Relaxed point defects in TeCd4Si3Be3O12 (P-43n)

Each is one defect in a periodic cell, named by the atoms that it adds and removes. Nearby atoms may have rearranged, and its site needn't be the most stable one. Unless it was free, the lattice is the bulk crystal's, which may come from another functional.

O in place of one Be atom (Be11Cd16O49Si12Te4, charge -2), loosely relaxed in r2SCAN:
92
Lattice="8.5905 8.5905 0 8.5905 0 -8.5905 0 8.5905 -8.5905" pbc="T T T"
Te 8.627 8.608 -17.144
Cd 15.649 15.567 -15.613
Cd 10.348 10.011 -15.444
O 7.147 7.17 -13.422
O 10.036 10.403 -13.41
Si 8.53 6.387 -12.907
Be 6.464 8.567 -12.935
Si 8.592 10.882 -12.935
Te 12.838 12.826 -12.829
O 9.475 7.687 -12.513
O 7.449 9.787 -12.485
O 10.4 6.48 -12.261
O 7.998 5.499 -11.647
O 5.572 8.119 -11.637
O 8.967 11.695 -11.567
Cd 5.853 5.924 -11.403
Cd 11.145 11.109 -11.44
O 11.501 9.054 -11.158
Si 4.313 8.666 -10.766
Be 8.599 4.32 -10.723
Be 8.553 12.946 -10.702
Si 12.922 8.607 -10.595
Cd 7.076 10.205 -10.333
Cd 10.348 7.119 -10.171
Cd 15.685 10.164 -10.185
Cd 10.209 15.608 -10.139
O 4.874 9.961 -9.952
O 3.784 7.412 -9.864
O 7.306 12.362 -9.854
O 7.357 3.728 -9.837
O 9.822 4.864 -9.802
O 9.833 13.454 -9.817
O 12.533 7.276 -9.738
O 13.579 9.826 -9.726
O 5.563 5.548 -9.234
O 11.648 11.628 -9.177
Te 8.627 8.614 -8.653
Be 4.336 10.797 -8.654
Si 6.453 4.33 -8.626
Si 10.707 4.297 -8.56
Be 4.357 6.458 -8.641
Be 12.913 10.77 -8.602
Si 6.459 12.872 -8.582
Si 10.792 12.894 -8.616
Be 12.926 6.397 -8.501
O 3.097 5.564 -8.095
O 5.528 3.125 -8.031
O 11.626 5.536 -8.003
O 5.571 11.64 -8.04
O 5.001 7.365 -7.468
O 3.888 9.872 -7.467
O 7.37 4.904 -7.408
O 7.374 13.401 -7.365
O 9.832 3.728 -7.314
O 12.366 9.834 -7.335
O 9.906 12.369 -7.338
O 13.446 7.286 -7.242
Cd 7.114 7.056 -7.002
Cd 10.195 10.196 -7.037
Si 4.336 8.575 -6.588
Be 8.572 4.315 -6.465
Be 8.609 12.889 -6.477
Si 12.888 8.577 -6.428
Cd 5.809 2.722 -5.88
Cd 2.648 6 -5.862
O 2.961 8.087 -5.949
Cd 5.856 11.281 -5.879
Cd 11.294 5.852 -5.842
O 0.445 5.591 -5.647
O 5.532 9.105 -5.588
O 8.058 11.634 -5.578
O 5.537 0.559 -5.545
O 7.904 3.191 -5.52
O 9.106 5.592 -5.529
O 11.62 8.053 -5.543
O 9.833 9.848 -4.857
O 7.332 7.374 -4.816
Te 4.305 4.339 -4.307
Si 8.575 6.48 -4.262
Be 6.394 8.615 -4.304
Be 10.733 8.612 -4.294
Si 8.589 10.753 -4.316
O 7.318 9.877 -3.785
O 9.844 7.362 -3.729
O 3.043 0.592 -3.061
O 0.543 3.039 -3.051
O 8.018 5.636 -2.985
O 5.516 8.118 -3.035
Cd 2.727 2.791 -2.718
Cd 5.81 5.94 -2.662
O 3.058 3.096 -0.559
O 5.578 5.542 -0.486

O in place of one Be atom (Be11Cd16O49Si12Te4, charge -4), loosely relaxed in r2SCAN:
92
Lattice="8.5905 8.5905 0 8.5905 0 -8.5905 0 8.5905 -8.5905" pbc="T T T"
Te 8.56 8.567 -17.097
Cd 10.28 9.989 -15.447
Cd 15.642 15.502 -15.427
O 9.996 10.306 -13.395
O 7.033 7.058 -13.294
Be 6.486 8.507 -12.895
Si 8.588 10.874 -12.921
Te 12.817 12.828 -12.818
Si 8.657 6.288 -12.734
O 7.34 9.892 -12.527
O 10.296 5.529 -12.361
O 9 7.701 -12.019
O 7.86 5.223 -11.725
O 5.539 8.213 -11.595
O 8.999 11.676 -11.553
Cd 5.875 6.02 -11.457
O 11.738 9.066 -11.416
Cd 11.149 11.078 -11.443
Si 4.252 8.761 -10.764
Be 8.503 4.245 -10.683
Cd 10.513 7.042 -10.702
Be 8.555 12.922 -10.696
Si 13.021 8.62 -10.602
Cd 7.085 10.082 -10.306
Cd 15.744 10.133 -10.226
Cd 10.191 15.622 -10.131
O 3.742 7.467 -9.876
O 4.881 9.972 -9.881
O 7.263 12.333 -9.896
O 9.726 4.828 -9.766
O 12.511 7.313 -9.767
O 9.808 13.452 -9.783
O 7.308 3.664 -9.75
O 13.606 9.837 -9.686
O 5.559 5.576 -9.246
O 11.621 11.625 -9.159
Be 4.35 6.502 -8.665
Te 8.764 8.567 -8.729
Be 4.289 10.822 -8.658
Si 10.676 4.301 -8.567
Si 6.412 4.353 -8.591
Be 12.906 10.782 -8.568
Si 6.429 12.847 -8.608
Si 10.795 12.918 -8.59
Be 12.885 6.396 -8.533
O 3.107 5.591 -8.108
O 5.46 3.18 -7.974
O 11.592 5.549 -8.027
O 5.534 11.646 -8.007
O 5.01 7.43 -7.511
O 7.358 4.939 -7.394
O 3.823 9.903 -7.439
O 7.374 13.362 -7.421
O 9.848 3.72 -7.294
O 13.403 7.26 -7.272
O 12.357 9.828 -7.325
O 9.939 12.421 -7.279
Cd 7.144 7.133 -7.074
Cd 10.154 10.217 -7.062
Si 4.303 8.586 -6.594
Be 8.594 4.352 -6.467
Be 8.607 12.989 -6.458
Si 12.878 8.555 -6.441
O 2.944 8.041 -5.967
Cd 5.945 2.575 -5.903
Cd 11.337 5.87 -5.866
O 0.316 5.812 -5.763
Cd 2.594 5.946 -5.777
Cd 5.886 11.292 -5.848
O 5.571 0.471 -5.589
O 5.48 9.101 -5.562
O 7.982 3.233 -5.515
O 9.151 5.634 -5.548
O 11.627 8.064 -5.518
O 8.087 11.737 -5.515
O 7.35 7.379 -4.853
O 9.81 9.873 -4.895
Te 4.576 4.376 -4.472
Si 8.605 6.509 -4.282
Be 6.412 8.602 -4.32
Be 10.751 8.693 -4.263
Si 8.587 10.767 -4.305
O 7.278 9.896 -3.862
O 9.836 7.421 -3.716
O 3.021 0.706 -3.066
O 8.084 5.63 -3.009
O 0.476 2.872 -2.915
Cd 2.593 3.469 -2.852
O 5.682 8.099 -2.946
Cd 5.888 5.902 -2.656
O 3.051 3.148 -0.619
O 5.524 5.505 -0.516

O in place of one Be atom (Be11Cd16O49Si12Te4, charge +1, atomic moments summing to 0.9 μB), loosely relaxed in r2SCAN:
92
Lattice="8.5905 8.5905 0 8.5905 0 -8.5905 0 8.5905 -8.5905" pbc="T T T"
Cd 10.201 10.174 -15.895
Cd 15.588 15.594 -15.714
O 9.382 9.581 -13.75
O 7.184 7.309 -13.509
Si 8.442 6.474 -12.968
O 10.219 8.68 -12.998
Be 6.331 8.592 -12.888
Si 8.406 10.741 -12.888
Te 12.881 12.819 -12.882
O 9.51 7.652 -12.279
O 7.197 9.87 -12.294
O 9.17 11.544 -11.729
O 8.096 5.668 -11.622
O 5.515 8.026 -11.633
Cd 5.847 5.855 -11.316
Cd 11.339 11.242 -11.259
O 11.517 9.119 -11.085
Be 8.636 12.826 -10.756
Be 8.643 4.377 -10.729
Si 4.269 8.586 -10.745
Si 12.945 8.589 -10.564
Cd 15.664 10.255 -10.213
Cd 10.211 15.498 -10.218
Cd 10.335 7.162 -10.109
Cd 6.972 10.122 -10.096
O 9.91 4.936 -9.861
O 3.75 7.32 -9.868
O 9.921 13.324 -9.887
O 7.392 3.819 -9.844
O 12.515 7.212 -9.792
O 4.802 9.84 -9.85
O 7.417 12.288 -9.845
O 13.606 9.773 -9.667
O 5.578 5.56 -9.161
O 11.713 11.607 -9.103
Si 6.475 4.33 -8.594
Si 10.753 4.334 -8.595
Be 4.335 6.449 -8.639
Be 4.319 10.77 -8.604
Si 6.541 12.843 -8.588
Si 10.821 12.863 -8.606
Be 12.954 6.375 -8.514
Te 8.613 8.605 -8.522
Be 12.958 10.729 -8.547
O 3.101 5.549 -8.095
O 5.628 11.594 -8.07
O 5.591 3.082 -8.04
O 11.678 5.521 -7.988
O 4.935 7.399 -7.452
O 9.818 3.756 -7.379
O 7.432 13.414 -7.352
O 7.345 4.871 -7.331
O 13.426 7.318 -7.275
O 3.779 9.908 -7.327
O 12.359 9.857 -7.305
O 9.954 12.398 -7.293
Cd 10.203 10.204 -6.978
Cd 7.064 7.011 -6.946
Be 8.581 4.297 -6.465
Si 4.336 8.602 -6.532
Be 8.65 12.91 -6.452
Si 12.866 8.586 -6.421
Cd 5.782 2.735 -5.893
Cd 2.765 5.674 -5.915
O 3.046 7.827 -5.894
Cd 5.929 11.276 -5.883
Cd 11.289 5.885 -5.834
O 8.012 3.005 -5.597
O 11.594 8.055 -5.554
O 8.099 11.681 -5.558
O 5.492 0.579 -5.518
O 9.108 5.533 -5.545
O 0.569 5.639 -5.541
O 5.518 9.108 -5.543
O 7.311 7.319 -4.769
O 9.85 9.874 -4.81
Si 8.583 6.421 -4.281
Be 6.419 8.614 -4.275
Be 10.716 8.593 -4.293
Si 8.603 10.782 -4.296
Te 4.338 4.317 -4.202
O 9.841 7.319 -3.771
O 7.321 9.905 -3.798
O 3.017 0.536 -3.039
O 0.541 3.099 -3.043
O 8.083 5.502 -3.027
O 5.512 8.13 -3.031
Cd 2.702 2.693 -2.712
Cd 5.928 5.989 -2.632
O 3.035 3.055 -0.536
O 5.65 5.522 -0.478
Te 8.598 8.535 -0.124

O in place of one Be atom (Be11Cd16O49Si12Te4, charge -1, atomic moments summing to 0.8 μB), loosely relaxed in r2SCAN:
92
Lattice="8.5905 8.5905 0 8.5905 0 -8.5905 0 8.5905 -8.5905" pbc="T T T"
Cd 15.632 15.625 -15.745
Cd 10.319 10.077 -15.439
O 7.251 7.299 -13.515
O 9.968 10.246 -13.379
Si 8.415 6.331 -12.985
Be 6.445 8.618 -12.94
Si 8.573 10.873 -12.927
Te 12.819 12.811 -12.858
O 9.626 7.393 -12.355
O 7.401 9.824 -12.448
O 10.676 6.546 -12.139
O 7.95 5.498 -11.696
O 5.574 8.085 -11.669
O 8.975 11.719 -11.593
Cd 11.14 11.094 -11.452
Cd 5.759 5.886 -11.37
O 11.458 9.036 -11.103
Si 4.321 8.647 -10.785
Be 8.588 4.324 -10.735
Be 8.559 12.959 -10.71
Si 12.908 8.612 -10.593
Cd 7.044 10.248 -10.311
Cd 15.669 10.184 -10.204
Cd 10.217 15.604 -10.171
Cd 10.38 7.183 -9.9
O 3.798 7.383 -9.896
O 4.865 9.933 -9.944
O 7.361 3.747 -9.845
O 9.823 4.918 -9.836
O 13.574 9.844 -9.755
O 7.334 12.378 -9.825
O 9.84 13.461 -9.837
O 12.567 7.281 -9.714
O 5.58 5.562 -9.221
O 11.642 11.618 -9.2
Be 4.356 6.459 -8.655
Si 6.456 4.329 -8.625
Si 10.707 4.316 -8.59
Te 0.082 8.662 -8.599
Te 8.54 8.687 -8.58
Be 4.328 10.791 -8.648
Be 12.909 10.771 -8.622
Si 6.482 12.877 -8.552
Si 10.791 12.883 -8.644
Be 12.945 6.395 -8.481
O 3.11 5.545 -8.127
O 5.526 3.122 -8.049
O 11.603 5.571 -8.021
O 5.586 11.633 -8.037
O 4.958 7.36 -7.464
O 3.849 9.87 -7.453
O 7.361 4.897 -7.398
O 12.362 9.825 -7.363
O 9.916 12.372 -7.352
O 9.83 3.745 -7.344
O 7.392 13.432 -7.329
O 13.445 7.282 -7.217
Cd 7.052 7.027 -6.97
Cd 10.212 10.207 -7.017
Si 4.293 8.563 -6.577
Be 8.573 4.32 -6.471
Be 8.635 12.874 -6.482
Si 12.88 8.59 -6.429
Cd 5.83 2.736 -5.91
Cd 2.756 5.904 -5.946
O 2.933 8.028 -5.923
Cd 5.861 11.256 -5.874
Cd 11.279 5.867 -5.836
O 7.935 3.161 -5.552
O 0.542 5.54 -5.583
O 11.603 8.065 -5.56
O 5.486 9.095 -5.577
O 8.064 11.636 -5.59
O 5.522 0.584 -5.547
O 9.093 5.59 -5.534
O 7.316 7.379 -4.809
O 9.836 9.861 -4.845
Te 4.318 4.333 -4.309
Si 8.564 6.484 -4.269
Be 6.371 8.616 -4.306
Be 10.727 8.613 -4.302
Si 8.584 10.76 -4.319
O 7.301 9.892 -3.804
O 9.84 7.363 -3.749
O 3.051 0.579 -3.074
O 0.536 3.06 -3.059
O 8.015 5.646 -2.984
O 5.482 8.12 -3.049
Cd 2.718 2.759 -2.736
Cd 5.825 5.959 -2.635
O 3.064 3.118 -0.579
O 5.6 5.549 -0.454

O in place of one Be atom (Be11Cd16O49Si12Te4, charge -3, atomic moments summing to 0.9 μB), loosely relaxed in r2SCAN:
92
Lattice="8.5905 8.5905 0 8.5905 0 -8.5905 0 8.5905 -8.5905" pbc="T T T"
Te 8.598 8.588 -17.105
Cd 10.32 10.024 -15.455
Cd 15.67 15.516 -15.481
O 9.975 10.334 -13.416
O 7.133 7.154 -13.332
Be 6.469 8.558 -12.91
Si 8.566 10.894 -12.929
Si 8.642 6.38 -12.796
Te 12.815 12.813 -12.843
O 7.345 9.889 -12.484
O 10.299 6.007 -12.351
O 9.035 7.822 -12.062
O 7.93 5.323 -11.731
O 5.546 8.149 -11.614
O 8.996 11.703 -11.573
Cd 5.887 5.955 -11.457
Cd 11.144 11.085 -11.473
O 11.631 9.045 -11.327
Si 4.282 8.687 -10.757
Be 8.581 4.289 -10.721
Be 8.548 12.936 -10.704
Si 12.977 8.608 -10.605
Cd 10.41 7.108 -10.467
Cd 7.083 10.132 -10.289
Cd 15.706 10.165 -10.209
Cd 10.19 15.608 -10.134
O 3.753 7.431 -9.858
O 4.857 9.965 -9.929
O 7.278 12.335 -9.89
O 7.35 3.702 -9.798
O 9.779 4.869 -9.786
O 9.809 13.455 -9.797
O 12.516 7.306 -9.741
O 13.587 9.84 -9.725
O 5.569 5.566 -9.254
O 11.618 11.615 -9.171
Be 4.357 6.47 -8.652
Te 8.712 8.599 -8.666
Si 6.436 4.342 -8.62
Si 10.685 4.312 -8.568
Be 4.313 10.802 -8.643
Be 12.908 10.775 -8.596
Si 6.435 12.852 -8.612
Si 10.79 12.903 -8.609
Be 12.911 6.393 -8.519
O 3.109 5.566 -8.106
O 5.492 3.155 -8.016
O 11.62 5.536 -8.009
O 5.56 11.624 -8.035
O 4.999 7.391 -7.478
O 7.355 4.927 -7.405
O 3.86 9.884 -7.448
O 7.359 13.367 -7.406
O 9.829 3.735 -7.309
O 13.447 7.264 -7.255
O 12.369 9.82 -7.341
O 9.92 12.403 -7.306
Cd 7.124 7.092 -7.039
Cd 10.196 10.225 -7.045
Si 4.321 8.581 -6.581
Be 8.571 4.339 -6.472
Be 8.6 12.956 -6.472
Si 12.894 8.559 -6.441
Cd 5.845 2.674 -5.885
Cd 11.316 5.845 -5.853
Cd 2.59 5.988 -5.852
O 2.951 8.078 -5.944
Cd 5.885 11.296 -5.864
O 0.344 5.763 -5.759
O 5.553 0.524 -5.566
O 5.511 9.107 -5.569
O 7.919 3.223 -5.522
O 9.125 5.61 -5.542
O 11.631 8.047 -5.537
O 8.088 11.698 -5.538
O 9.83 9.853 -4.879
O 7.344 7.379 -4.84
Te 4.316 4.322 -4.368
Si 8.585 6.489 -4.276
Be 6.412 8.61 -4.309
Be 10.737 8.628 -4.298
Si 8.605 10.766 -4.307
O 7.312 9.893 -3.822
O 9.84 7.38 -3.727
O 3.026 0.627 -3.061
O 0.556 2.958 -2.984
O 8.034 5.633 -3.002
O 5.612 8.097 -2.988
Cd 2.746 2.859 -2.73
Cd 5.828 5.903 -2.685
O 3.042 3.107 -0.559
O 5.533 5.503 -0.528

O in place of one Si atom (Be12Cd16O49Si11Te4, charge +2), loosely relaxed in r2SCAN:
92
Lattice="8.5905 8.5905 0 8.5905 0 -8.5905 0 8.5905 -8.5905" pbc="T T T"
Cd 10.143 10.003 -15.67
Cd 15.733 15.544 -15.41
O 9.838 9.785 -13.485
O 7.311 7.265 -13.215
Si 8.64 10.747 -12.973
Be 6.449 8.616 -12.875
Be 10.756 8.582 -12.906
Si 8.641 6.411 -12.772
Te 13.035 12.839 -12.714
O 7.298 9.941 -12.489
O 9.912 7.31 -12.33
O 11.615 9.149 -11.654
O 9.15 11.617 -11.702
O 5.527 8.228 -11.585
O 8.219 5.575 -11.421
Cd 11.291 11.302 -11.254
Cd 5.963 6.052 -11.243
Si 12.861 8.586 -10.786
Be 8.595 12.844 -10.778
Be 8.513 4.168 -10.702
Si 4.21 8.673 -10.717
Cd 6.904 10.19 -10.304
Cd 15.535 10.124 -10.185
Cd 10.175 15.545 -10.184
Cd 10.126 7.049 -10.136
O 12.317 7.29 -9.928
O 3.749 7.378 -9.855
O 4.674 9.994 -9.861
O 7.35 12.298 -9.857
O 9.845 13.373 -9.879
O 7.299 3.696 -9.825
O 13.38 9.787 -9.817
O 9.903 4.773 -9.643
O 5.517 5.537 -9.148
O 11.591 11.594 -9.077
Be 13.031 6.443 -8.863
O 10.674 4.151 -8.598
Si 6.388 4.276 -8.601
Be 4.272 6.455 -8.61
Te 8.505 8.66 -8.639
Be 12.852 10.709 -8.574
Si 6.452 12.907 -8.646
Si 10.717 12.881 -8.59
Be 4.285 10.774 -8.523
O 3.002 5.574 -8.095
O 5.44 11.756 -8.081
O 5.514 3.019 -8.043
O 9.82 3.615 -7.51
O 12.3 6.204 -7.487
O 7.3 4.847 -7.371
O 4.815 7.358 -7.374
O 7.308 13.417 -7.355
O 12.302 9.786 -7.322
O 3.753 9.882 -7.317
O 9.828 12.387 -7.313
O 13.378 7.231 -7.24
Cd 6.971 7.028 -7.038
Cd 10.117 10.21 -7.031
Be 8.541 4.372 -6.514
Si 4.298 8.597 -6.456
Si 12.825 8.609 -6.366
Be 8.558 12.871 -6.435
Cd 5.984 2.648 -5.912
Cd 2.654 5.888 -5.928
Cd 5.859 11.304 -5.933
O 5.634 0.423 -5.666
O 8.19 3.034 -5.698
O 9.133 5.568 -5.634
O 3.044 8.043 -5.577
O 5.567 9.13 -5.585
O 8.025 11.616 -5.56
O 0.468 5.542 -5.495
Cd 11.303 5.82 -5.486
O 11.66 8.039 -5.438
O 7.31 7.302 -4.852
O 9.819 9.84 -4.855
Te 4.304 4.261 -4.411
Si 8.575 6.418 -4.339
Be 6.435 8.591 -4.32
Be 10.684 8.601 -4.269
Si 8.561 10.722 -4.308
O 9.841 7.284 -3.784
O 7.326 9.824 -3.756
O 8.058 5.484 -3.113
O 5.53 8.054 -3.072
O 2.936 0.567 -3.007
O 0.508 3.03 -3.046
Cd 5.898 5.872 -2.889
Cd 2.692 2.757 -2.837
O 5.641 5.593 -0.683
O 2.748 2.972 -0.574
Te 8.492 8.484 -0.027

O in place of one Si atom (Be12Cd16O49Si11Te4, charge -2), loosely relaxed in r2SCAN:
92
Lattice="8.5905 8.5905 0 8.5905 0 -8.5905 0 8.5905 -8.5905" pbc="T T T"
Te 8.605 8.568 -17.123
Cd 10.202 10.335 -15.683
Cd 15.643 15.59 -15.497
O 9.738 9.79 -13.406
O 7.384 7.293 -13.308
Be 10.716 8.621 -12.883
Te 12.864 13.065 -12.939
Si 8.674 6.42 -12.806
Be 6.45 8.561 -12.798
Si 8.531 10.705 -12.83
O 9.945 7.29 -12.289
O 7.323 9.786 -12.226
O 11.642 9.271 -11.701
O 5.564 7.98 -11.575
O 9.062 11.654 -11.595
O 8.19 5.51 -11.532
Cd 11.26 11.426 -11.369
Cd 5.981 5.823 -11.296
Be 8.691 4.16 -10.757
Si 12.908 8.727 -10.846
Si 4.301 8.554 -10.731
Be 8.514 12.927 -10.7
O 10.269 4.567 -10.235
Cd 15.651 10.12 -10.208
Cd 6.997 10.213 -10.089
Cd 10.189 15.604 -10.144
Cd 10.33 6.821 -10.002
O 12.52 7.402 -10.036
O 4.823 9.844 -9.881
O 13.454 9.937 -9.901
O 7.474 3.705 -9.8
O 3.774 7.32 -9.799
O 7.254 12.395 -9.801
O 9.826 13.424 -9.824
O 10.99 4.111 -9.061
O 5.63 5.509 -9.124
O 11.614 11.61 -9.139
Si 6.538 4.257 -8.575
Be 4.347 6.396 -8.573
Be 12.8 6.69 -8.567
Te 8.551 8.559 -8.631
Be 4.233 10.692 -8.637
Be 12.909 10.75 -8.605
Si 6.328 12.925 -8.563
Si 10.731 12.862 -8.586
O 5.587 3.03 -8.082
O 3.066 5.505 -8.051
O 11.353 6.467 -8.114
O 5.398 11.675 -8.068
O 13.587 7.481 -7.373
O 3.751 9.748 -7.437
O 7.419 4.758 -7.318
O 4.873 7.261 -7.293
O 12.399 9.881 -7.284
O 9.833 12.324 -7.339
O 7.267 13.406 -7.307
Cd 10.195 10.077 -7.087
Cd 7.1 6.912 -6.955
O 10.015 3.722 -6.612
Si 4.303 8.563 -6.484
Be 8.566 12.859 -6.46
Si 12.89 8.573 -6.395
Cd 11.079 5.586 -6.278
Be 8.619 4.214 -6.223
Cd 5.783 2.669 -5.903
Cd 2.7 5.906 -5.881
Cd 5.796 11.365 -5.87
O 3.056 8.066 -5.554
O 5.549 9.184 -5.636
O 8.017 11.589 -5.63
O 0.528 5.523 -5.518
O 11.644 8.003 -5.546
O 5.531 0.516 -5.442
O 7.855 3.032 -5.393
O 8.954 5.605 -5.436
O 9.844 9.811 -4.899
O 7.297 7.411 -4.812
Be 6.423 8.66 -4.376
Si 8.574 10.697 -4.391
Te 4.358 4.365 -4.325
Be 10.755 8.521 -4.331
Si 8.512 6.512 -4.202
O 7.304 9.878 -3.815
O 9.779 7.391 -3.684
O 3.062 0.479 -3.061
O 0.512 2.969 -3.136
O 5.557 8.19 -3.149
Cd 2.717 2.675 -2.92
O 7.964 5.658 -2.915
Cd 5.765 6.037 -2.593
O 2.757 2.699 -0.699
O 5.425 5.578 -0.464

O in place of one Si atom (Be12Cd16O49Si11Te4, charge +1, atomic moments summing to 0.9 μB), loosely relaxed in r2SCAN:
92
Lattice="8.5905 8.5905 0 8.5905 0 -8.5905 0 8.5905 -8.5905" pbc="T T T"
Te 8.609 8.653 -17.132
Cd 10.196 10.376 -15.635
Cd 15.783 15.579 -15.506
O 9.825 9.838 -13.472
O 7.295 7.264 -13.309
Be 10.72 8.616 -12.928
Si 8.6 10.736 -12.902
Si 8.603 6.409 -12.835
Be 6.441 8.575 -12.841
Te 12.96 12.871 -12.759
O 9.872 7.318 -12.393
O 7.337 9.841 -12.378
O 5.561 8.107 -11.562
O 11.545 9.142 -11.611
O 9.136 11.616 -11.642
O 8.173 5.565 -11.496
Cd 11.294 11.323 -11.267
Cd 5.939 5.944 -11.248
Be 8.575 4.181 -10.759
Si 12.813 8.587 -10.769
Si 4.255 8.618 -10.724
Be 8.584 12.85 -10.734
Cd 10.088 7.037 -10.202
Cd 6.965 10.122 -10.211
Cd 15.53 10.125 -10.182
Cd 10.161 15.576 -10.109
O 10.127 4.764 -10.018
O 12.288 7.28 -9.919
O 4.749 9.927 -9.875
O 9.851 13.392 -9.851
O 7.388 3.708 -9.818
O 3.753 7.351 -9.835
O 13.366 9.777 -9.81
O 7.364 12.257 -9.827
O 5.555 5.509 -9.114
O 11.602 11.584 -9.071
O 10.946 4.277 -8.973
Be 13.015 6.373 -8.931
Si 6.443 12.902 -8.663
Si 6.457 4.253 -8.59
Be 4.297 6.433 -8.592
Te 8.523 8.539 -8.564
Be 12.862 10.693 -8.565
Be 4.276 10.769 -8.602
Si 10.727 12.869 -8.58
O 5.561 2.984 -8.08
O 3.024 5.548 -8.072
O 5.403 11.777 -8.108
O 12.483 6.187 -7.488
O 7.369 4.791 -7.356
O 3.755 9.873 -7.382
O 7.294 13.432 -7.377
O 4.828 7.342 -7.349
O 12.313 9.771 -7.295
O 9.82 12.359 -7.325
O 13.466 7.266 -7.179
Cd 10.125 10.18 -7.039
O 10.071 3.917 -6.934
Cd 6.975 6.933 -6.932
Si 4.285 8.614 -6.485
Be 8.541 12.854 -6.464
Be 8.597 4.343 -6.391
Si 12.791 8.581 -6.311
Cd 5.93 2.643 -5.92
Cd 2.632 5.945 -5.925
Cd 5.794 11.352 -5.937
Cd 11.164 5.607 -5.787
O 3.042 8.085 -5.576
O 5.535 9.169 -5.597
O 7.99 11.582 -5.615
O 5.535 0.471 -5.532
O 8.041 3.067 -5.535
O 0.459 5.525 -5.538
O 8.993 5.664 -5.525
O 11.577 7.938 -5.489
O 9.8 9.816 -4.863
O 7.221 7.326 -4.754
Te 4.261 4.274 -4.463
Be 10.675 8.544 -4.277
Be 6.366 8.629 -4.31
Si 8.527 10.704 -4.349
Si 8.513 6.482 -4.218
O 7.28 9.844 -3.76
O 9.752 7.375 -3.671
O 3.017 0.524 -3.063
O 0.489 3.022 -3.116
O 5.46 8.075 -3.08
O 8.02 5.53 -2.995
Cd 5.847 5.888 -2.965
Cd 2.67 2.697 -2.927
O 2.788 2.956 -0.699
O 5.658 5.584 -0.749

O in place of one Si atom (Be12Cd16O49Si11Te4, charge -1, atomic moments summing to 0.9 μB), relaxed in r2SCAN:
92
Lattice="8.5905 8.5905 0 8.5905 0 -8.5905 0 8.5905 -8.5905" pbc="T T T"
Te 8.626 8.586 -17.125
Cd 10.174 10.266 -15.571
Cd 15.641 15.601 -15.483
O 9.746 9.797 -13.381
O 7.388 7.316 -13.3
Be 10.725 8.614 -12.858
Te 12.859 13.018 -12.896
Si 8.667 6.428 -12.798
Be 6.447 8.574 -12.798
Si 8.531 10.723 -12.826
O 9.943 7.29 -12.27
O 7.298 9.83 -12.247
O 11.65 9.259 -11.685
O 5.574 8.016 -11.556
O 9.082 11.658 -11.599
O 8.168 5.518 -11.53
Cd 5.963 5.864 -11.282
Cd 11.274 11.412 -11.33
Be 8.623 4.159 -10.78
Si 12.911 8.721 -10.817
Si 4.29 8.572 -10.73
Be 8.536 12.919 -10.7
O 10.187 4.571 -10.155
Cd 15.65 10.117 -10.213
Cd 10.177 15.597 -10.161
Cd 6.983 10.202 -10.106
Cd 10.323 6.858 -9.997
O 12.49 7.435 -9.959
O 4.804 9.855 -9.859
O 13.459 9.953 -9.901
O 7.435 3.702 -9.808
O 3.756 7.329 -9.819
O 7.29 12.371 -9.796
O 9.837 13.422 -9.828
O 5.615 5.526 -9.117
O 11.612 11.611 -9.114
O 10.802 4.024 -9.002
Si 6.515 4.267 -8.577
Be 4.327 6.419 -8.583
Be 12.863 6.607 -8.588
Te 8.579 8.546 -8.621
Be 4.276 10.709 -8.601
Be 12.912 10.752 -8.595
Si 6.37 12.919 -8.565
Si 10.735 12.877 -8.58
O 11.423 6.167 -8.173
O 5.578 3.041 -8.058
O 3.061 5.527 -8.054
O 5.442 11.675 -8.049
O 13.551 7.422 -7.357
O 3.73 9.81 -7.401
O 7.418 4.788 -7.338
O 4.845 7.309 -7.318
O 12.396 9.853 -7.3
O 9.839 12.35 -7.326
O 7.287 13.428 -7.31
Cd 10.204 10.131 -7.086
Cd 7.044 6.937 -6.969
O 10.004 3.736 -6.776
Si 4.285 8.592 -6.477
Si 12.888 8.558 -6.405
Be 8.568 12.873 -6.448
Be 8.601 4.247 -6.292
Cd 11.122 5.638 -6.168
Cd 5.819 2.651 -5.892
Cd 2.69 5.92 -5.893
Cd 5.809 11.355 -5.857
O 11.621 7.979 -5.577
O 3.033 8.085 -5.559
O 5.54 9.176 -5.619
O 8.021 11.589 -5.627
O 5.525 0.501 -5.453
O 0.53 5.531 -5.503
O 7.916 3.027 -5.444
O 8.998 5.576 -5.441
O 9.862 9.829 -4.9
O 7.282 7.366 -4.818
Te 4.365 4.393 -4.359
Be 6.419 8.634 -4.364
Si 8.574 10.693 -4.39
Be 10.748 8.523 -4.343
Si 8.522 6.492 -4.218
O 7.321 9.846 -3.817
O 9.772 7.397 -3.702
O 3.07 0.494 -3.088
O 0.506 2.975 -3.132
O 5.556 8.165 -3.119
Cd 2.716 2.684 -3.024
O 7.987 5.64 -2.926
Cd 5.795 6.009 -2.632
O 2.881 2.818 -0.802
O 5.465 5.561 -0.504
